Relaxed structures: Fd-3m HfW2(110) on Pm-3n Nb3Au(100)

2 cells of HfW2(110) on 3 of Nb3Au(100), with [1-10] along [010]; the film is strained by +3.3% and −2.6% in the plane and −0.4% along its normal. The learned potential PET-MAD placed the film on the substrate, for up to three pairs of terminations. DFT then relaxed up to 6 Å on each side of the interface, with the rest of the substrate held and the rest of the film rigid, and the same atoms of each slab alone.

The interface (15 Au, 20 Hf, 45 Nb and 40 W atoms), relaxed in r2SCAN+rVV10:
120
Lattice="5.2034 0 0 0 15.6101 0 0 0 38.4" pbc="T T F"
Au 2.603 2.583 6.952
Au 2.603 7.787 6.952
Au 2.603 12.99 6.952
Nb 1.238 5.186 7.069
Nb 3.96 5.188 7.074
Nb 1.238 10.39 7.069
Nb 3.96 10.392 7.074
Nb 1.238 15.593 7.069
Nb 3.96 15.595 7.074
Nb 0.001 2.594 8.091
Nb 0.001 7.797 8.091
Nb 0.001 13.001 8.091
Nb 2.601 1.298 9.505
Nb 2.598 3.907 9.498
Nb 2.601 6.502 9.505
Nb 2.598 9.11 9.498
Nb 2.601 11.705 9.505
Nb 2.598 14.313 9.498
Au 0.001 5.194 9.573
Au 0.001 10.397 9.573
Au 0.001 15.601 9.573
Nb 5.201 2.594 10.754
Nb 5.201 7.797 10.754
Nb 5.201 13.001 10.754
Nb 1.301 0 12.105
Nb 3.902 0 12.105
Au 2.602 2.602 12.105
Nb 1.301 5.203 12.105
Nb 3.902 5.203 12.105
Au 2.602 7.805 12.105
Nb 1.301 10.407 12.105
Nb 3.902 10.407 12.105
Au 2.602 13.008 12.105
Nb 0.008 2.537 13.385
Nb 5.199 7.811 13.38
Nb 0.008 13.046 13.435
Nb 2.706 1.292 14.619
Nb 2.589 3.907 14.632
Au 5.116 5.183 14.636
Nb 2.592 11.684 14.576
Nb 2.672 14.32 14.604
Au 0.024 10.434 14.695
Nb 2.596 6.519 14.756
Nb 2.52 9.056 14.753
Au 0.086 15.587 14.901
Nb 0.243 2.589 15.993
Nb 5.109 7.797 15.964
Nb 4.955 12.973 16.168
Au 2.219 13.038 16.938
Au 2.962 2.558 17.049
Nb 1.248 5.202 17.04
Nb 3.715 10.225 17.046
Nb 1.653 0.078 17.619
Au 2.437 7.699 17.556
Nb 4.298 15.491 17.835
Nb 5.024 7.737 18.481
Nb 1.052 10.698 18.506
Nb 0.649 2.818 18.63
Nb 3.593 4.742 18.602
Nb 3.812 12.409 18.784
W 0.951 13.581 19.47
W 3.322 1.732 19.616
W 0.996 5.725 19.65
W 3.547 9.6 19.654
Hf 0.807 0.798 20.904
Hf 3.475 14.48 20.935
W 4.744 3.746 21.041
W 2.152 3.75 20.987
Hf 3.539 6.684 21.026
W 2.254 11.57 21.005
Hf 0.93 8.662 21.056
W 4.883 11.555 21.07
W 3.451 1.769 22.278
W 0.902 5.712 22.301
W 3.517 9.593 22.316
W 0.906 13.542 22.26
Hf 0.875 2.762 23.62
Hf 3.488 4.718 23.631
W 2.204 7.65 23.649
W 4.806 7.652 23.648
Hf 0.905 10.594 23.641
Hf 3.501 12.55 23.623
W 2.18 15.454 23.618
W 4.784 15.454 23.621
W 3.495 1.798 24.966
W 0.893 5.702 24.967
W 3.495 9.603 24.966
W 0.893 13.507 24.967
Hf 0.893 0.823 26.297
W 2.194 3.749 26.296
W 4.796 3.75 26.296
Hf 3.495 6.676 26.296
Hf 0.893 8.628 26.297
W 2.194 11.554 26.296
W 4.796 11.555 26.296
Hf 3.495 14.481 26.296
W 3.495 1.79 27.605
W 0.894 5.709 27.606
W 3.495 9.595 27.605
W 0.894 13.514 27.606
Hf 0.895 2.792 28.969
Hf 3.495 4.703 28.97
W 2.195 7.651 28.968
W 4.797 7.651 28.968
Hf 0.895 10.598 28.969
Hf 3.495 12.508 28.97
W 2.195 15.456 28.968
W 4.797 15.457 28.968
W 3.5 1.784 30.355
W 0.894 5.712 30.356
W 3.5 9.589 30.355
W 0.894 13.517 30.356
Hf 0.896 0.884 31.433
Hf 3.495 6.609 31.437
Hf 0.896 8.689 31.433
Hf 3.495 14.414 31.437
W 2.201 3.756 31.492
W 4.795 3.753 31.491
W 2.201 11.561 31.492
W 4.795 11.559 31.491

The strained slab of Fd-3m HfW2(110) alone (20 Hf and 40 W atoms), relaxed in r2SCAN+rVV10:
60
Lattice="5.2034 0 0 0 15.6101 0 0 0 25.6" pbc="T T F"
W 3.517 1.673 6.954
W 0.914 5.8 6.954
W 3.517 9.477 6.954
W 0.914 13.605 6.954
W 2.216 3.738 8.037
W 4.817 3.737 8.038
W 2.216 11.542 8.037
W 4.817 11.542 8.038
Hf 0.915 0.803 8.176
Hf 3.517 6.671 8.176
Hf 0.915 8.609 8.176
Hf 3.517 14.476 8.176
W 3.516 1.786 9.417
W 0.914 5.689 9.417
W 3.516 9.591 9.417
W 0.915 13.493 9.417
Hf 0.915 2.774 10.75
Hf 0.915 10.579 10.75
Hf 3.516 4.701 10.75
W 2.215 7.64 10.797
W 4.817 7.64 10.797
Hf 3.516 12.506 10.75
W 2.215 15.445 10.797
W 4.817 15.445 10.797
W 3.516 1.786 12.104
W 0.914 5.69 12.104
W 3.516 9.591 12.104
W 0.914 13.495 12.104
Hf 0.914 0.811 13.434
W 2.215 3.737 13.434
W 4.817 3.738 13.434
Hf 3.516 6.664 13.434
Hf 0.914 8.616 13.434
W 2.215 11.542 13.434
W 4.817 11.543 13.434
Hf 3.516 14.469 13.434
W 3.517 1.778 14.743
W 0.915 5.697 14.743
W 3.517 9.583 14.743
W 0.915 13.502 14.743
Hf 0.916 2.78 16.107
Hf 3.516 4.691 16.108
W 2.216 7.639 16.105
W 4.818 7.639 16.105
Hf 0.916 10.585 16.107
Hf 3.516 12.496 16.108
W 2.216 15.444 16.105
W 4.818 15.444 16.105
W 3.521 1.772 17.493
W 0.916 5.7 17.494
W 3.521 9.577 17.493
W 0.916 13.505 17.494
Hf 0.917 0.872 18.571
W 2.222 3.744 18.629
W 4.816 3.741 18.629
Hf 3.516 6.597 18.575
Hf 0.917 8.677 18.571
W 2.222 11.549 18.629
W 4.816 11.546 18.629
Hf 3.516 14.402 18.575

The interface (15 Au, 20 Hf, 45 Nb and 40 W atoms), relaxed in r2SCAN+rVV10:
120
Lattice="5.2034 0 0 0 15.6101 0 0 0 40.32" pbc="T T F"
Nb 5.193 2.581 7.345
Nb 5.193 7.784 7.345
Nb 5.193 12.987 7.345
Au 0.007 5.185 8.382
Au 0.007 10.388 8.382
Au 0.007 15.592 8.382
Nb 2.603 1.326 8.565
Nb 2.607 3.86 8.56
Nb 2.603 6.529 8.565
Nb 2.607 9.064 8.56
Nb 2.603 11.732 8.565
Nb 2.607 14.267 8.56
Nb 0.004 2.588 9.769
Nb 0.004 7.791 9.769
Nb 0.004 12.995 9.769
Nb 3.904 5.197 11.048
Nb 3.904 10.4 11.048
Nb 3.904 15.604 11.048
Au 2.605 2.594 11.113
Nb 1.302 5.195 11.05
Au 2.605 7.797 11.113
Nb 1.302 10.398 11.05
Au 2.605 13.001 11.113
Nb 1.302 15.602 11.05
Nb 0 2.602 12.383
Nb 0 7.805 12.383
Nb 0 13.008 12.383
Au 0 0 13.684
Nb 2.602 1.301 13.684
Nb 2.602 3.903 13.684
Au 0 5.203 13.684
Nb 2.602 6.504 13.684
Nb 2.602 9.106 13.684
Au 0 10.407 13.684
Nb 2.602 11.708 13.684
Nb 2.602 14.309 13.684
Nb 5.154 7.847 14.929
Nb 0.003 2.571 14.963
Nb 0.006 13.031 15.184
Nb 1.442 10.631 16.029
Au 2.625 2.556 16.227
Nb 1.296 5.111 16.236
Nb 3.886 5.196 16.235
Nb 1.33 15.549 16.232
Au 2.512 7.776 16.313
Nb 3.936 15.567 16.255
Nb 4.058 10.387 16.476
Au 2.68 13.094 16.49
Nb 0.009 2.721 17.501
Nb 5.091 7.281 17.472
Nb 0.041 12.931 18.233
Nb 1.215 9.283 18.325
Au 0.019 0.122 18.653
Nb 2.602 1.273 18.735
Nb 2.56 11.675 18.833
Nb 2.53 3.813 18.889
Au 5.119 5.178 18.973
Au 3.708 8.925 18.991
Nb 2.596 14.399 19.427
Nb 2.434 6.59 19.553
W 5.138 10.845 19.982
W 5.12 2.611 20.076
Hf 5.119 7.738 21.233
W 1.224 4.768 21.348
W 3.793 4.781 21.344
W 1.252 12.68 21.267
W 3.844 12.656 21.255
Hf 2.463 9.739 21.371
Hf 5.13 15.482 21.364
Hf 2.522 1.905 21.502
W 2.505 6.776 22.54
W 5.106 10.696 22.647
W 2.528 14.559 22.575
W 5.116 2.841 22.667
Hf 5.111 5.797 23.935
W 1.204 8.701 23.932
W 3.806 8.7 23.921
Hf 5.121 13.579 23.949
W 1.214 0.878 23.988
W 3.819 0.877 23.985
Hf 2.512 3.851 23.992
Hf 2.511 11.65 23.961
W 5.115 2.849 25.313
W 2.51 6.761 25.277
W 5.112 10.656 25.282
W 2.516 14.544 25.298
Hf 2.511 1.877 26.628
W 1.211 4.804 26.627
W 3.812 4.803 26.627
Hf 5.114 7.73 26.627
Hf 2.511 9.682 26.628
W 1.211 12.609 26.627
W 3.812 12.608 26.627
Hf 5.114 15.535 26.627
W 5.114 2.842 27.936
W 5.114 10.647 27.936
W 2.513 6.749 27.952
W 2.513 14.554 27.952
W 1.223 0.872 29.282
W 3.804 0.872 29.283
Hf 2.514 3.859 29.294
Hf 5.113 5.781 29.325
W 1.223 8.677 29.282
W 3.804 8.677 29.283
Hf 2.514 11.664 29.294
Hf 5.113 13.586 29.325
W 5.118 2.843 30.561
W 5.118 10.648 30.561
W 2.514 6.749 30.739
W 2.514 14.554 30.739
Hf 2.518 1.975 31.842
Hf 5.114 7.803 31.841
Hf 2.518 9.78 31.842
Hf 5.114 15.608 31.841
W 1.224 4.824 31.934
W 3.803 4.823 31.936
W 1.224 12.629 31.934
W 3.803 12.628 31.936
W 5.115 2.805 33.013
W 5.115 10.611 33.013

The strained slab of Fd-3m HfW2(110) alone (20 Hf and 40 W atoms), relaxed in r2SCAN+rVV10:
60
Lattice="5.2034 0 0 0 15.6101 0 0 0 25.92" pbc="T T F"
W 5.093 2.823 6.529
W 5.093 10.628 6.529
W 1.194 4.813 7.626
W 3.788 4.813 7.626
W 1.194 12.618 7.626
W 3.788 12.618 7.626
Hf 2.491 1.993 7.736
Hf 5.093 7.78 7.715
Hf 2.491 9.798 7.736
Hf 5.093 15.585 7.715
W 2.491 6.708 8.89
W 2.491 14.513 8.89
W 5.093 2.858 9.002
W 5.093 10.663 9.002
W 1.191 0.878 10.296
W 3.791 0.878 10.296
Hf 2.491 3.845 10.293
Hf 5.093 5.771 10.263
W 1.191 8.683 10.296
W 3.791 8.683 10.296
Hf 2.491 11.65 10.293
Hf 5.093 13.576 10.263
W 5.093 2.842 11.642
W 2.491 6.733 11.623
W 5.093 10.647 11.642
W 2.491 14.538 11.623
Hf 2.49 1.859 12.962
W 1.19 4.785 12.962
W 3.792 4.785 12.961
Hf 5.093 7.712 12.961
Hf 2.49 9.664 12.962
W 1.19 12.59 12.962
W 3.792 12.59 12.961
Hf 5.093 15.517 12.961
W 5.093 2.824 14.27
W 2.492 6.731 14.287
W 5.093 10.629 14.27
W 2.492 14.536 14.287
W 1.202 0.853 15.616
W 3.784 0.854 15.617
Hf 2.493 3.84 15.629
W 1.202 8.658 15.616
W 3.784 8.659 15.617
Hf 2.493 11.645 15.629
Hf 5.093 5.762 15.659
Hf 5.093 13.567 15.659
W 5.097 2.825 16.896
W 5.097 10.63 16.896
W 2.493 6.73 17.073
W 2.493 14.535 17.073
Hf 2.497 1.957 18.177
Hf 5.094 7.785 18.175
Hf 2.497 9.762 18.177
Hf 5.094 15.59 18.175
W 1.204 4.806 18.268
W 3.782 4.804 18.271
W 1.204 12.611 18.268
W 3.782 12.609 18.271
W 5.095 2.787 19.347
W 5.095 10.592 19.347

The interface (15 Au, 20 Hf, 45 Nb and 40 W atoms), relaxed in r2SCAN+rVV10:
120
Lattice="5.2034 0 0 0 15.6101 0 0 0 38.4" pbc="T T F"
Au 2.603 2.583 6.635
Au 2.603 7.787 6.635
Au 2.603 12.99 6.635
Nb 1.238 5.186 6.751
Nb 3.96 5.188 6.757
Nb 1.238 10.39 6.751
Nb 3.96 10.392 6.757
Nb 1.238 15.593 6.751
Nb 3.96 15.595 6.757
Nb 0.001 2.594 7.773
Nb 0.001 7.797 7.773
Nb 0.001 13.001 7.773
Nb 2.601 1.298 9.187
Nb 2.598 3.907 9.18
Nb 2.601 6.502 9.187
Nb 2.598 9.11 9.18
Nb 2.601 11.705 9.187
Nb 2.598 14.313 9.18
Au 0.001 5.194 9.255
Au 0.001 10.397 9.255
Au 0.001 15.601 9.255
Nb 5.201 2.594 10.436
Nb 5.201 7.797 10.436
Nb 5.201 13.001 10.436
Nb 1.301 0 11.787
Nb 3.902 0 11.787
Au 2.602 2.602 11.787
Nb 1.301 5.203 11.787
Nb 3.902 5.203 11.787
Au 2.602 7.805 11.787
Nb 1.301 10.407 11.787
Nb 3.902 10.407 11.787
Au 2.602 13.008 11.787
Nb 0.012 12.988 13.004
Nb 5.194 2.629 13.109
Nb 0.01 7.786 13.075
Nb 2.723 11.582 14.213
Nb 2.518 14.385 14.182
Au 4.991 0.088 14.348
Nb 2.504 1.402 14.438
Au 0.042 5.176 14.402
Nb 2.585 6.494 14.43
Au 0.115 10.33 14.411
Nb 2.571 3.88 14.511
Nb 2.728 9.01 14.528
Nb 0.124 12.947 15.464
Nb 0.244 7.779 15.795
Nb 4.925 2.683 15.981
Au 2.811 12.997 16.534
Nb 1.29 15.379 16.512
Nb 3.859 5.488 16.826
Au 2.232 2.41 17.11
Nb 4.165 10.424 17.139
Nb 1.539 10.45 17.064
Nb 1.14 5.172 17.383
Au 2.865 7.915 17.38
Nb 3.737 15.501 17.423
Nb 0.298 13.19 17.972
Nb 0.414 8.263 18.543
W 3.592 3.947 18.744
Nb 0.615 0.812 18.76
W 3.042 12.142 18.961
W 4.619 6.216 19.915
W 2.008 6.288 19.906
Hf 3.114 9.26 20.048
Hf 0.517 11.145 20.138
W 1.892 14.221 20.125
Hf 3.273 1.476 20.201
Hf 0.787 3.468 20.154
W 4.485 14.223 20.219
W 0.583 8.245 21.3
W 3.309 4.406 21.365
W 0.661 0.531 21.461
W 3.165 12.177 21.483
Hf 0.656 5.383 22.699
Hf 3.224 7.296 22.663
W 1.887 10.189 22.734
W 4.495 10.184 22.742
W 1.964 2.465 22.768
W 4.565 2.466 22.776
Hf 0.608 13.149 22.776
Hf 3.226 15.113 22.772
W 0.623 8.255 24.049
W 0.632 0.492 24.102
W 3.243 4.411 24.064
W 3.218 12.164 24.087
Hf 3.23 1.453 25.411
Hf 0.627 3.405 25.412
W 1.928 6.331 25.411
W 4.53 6.332 25.411
Hf 3.23 9.258 25.411
Hf 0.627 11.21 25.412
W 1.928 14.136 25.411
W 4.53 14.137 25.411
W 0.629 0.472 26.736
W 3.23 4.37 26.72
W 0.629 8.277 26.736
W 3.23 12.175 26.72
W 1.92 2.4 28.067
W 4.542 2.4 28.065
Hf 0.63 5.387 28.078
Hf 3.229 7.309 28.109
W 1.92 10.205 28.067
W 4.542 10.205 28.065
Hf 0.63 13.192 28.078
Hf 3.229 15.114 28.109
W 3.234 4.371 29.345
W 3.234 12.176 29.345
W 0.63 0.472 29.523
W 0.63 8.277 29.523
Hf 3.231 1.526 30.625
Hf 0.634 3.503 30.626
Hf 3.231 9.332 30.625
Hf 0.634 11.308 30.626
W 1.919 6.351 30.72
W 4.544 6.353 30.718
W 1.919 14.156 30.72
W 4.544 14.158 30.718
W 3.231 4.334 31.797
W 3.231 12.139 31.797
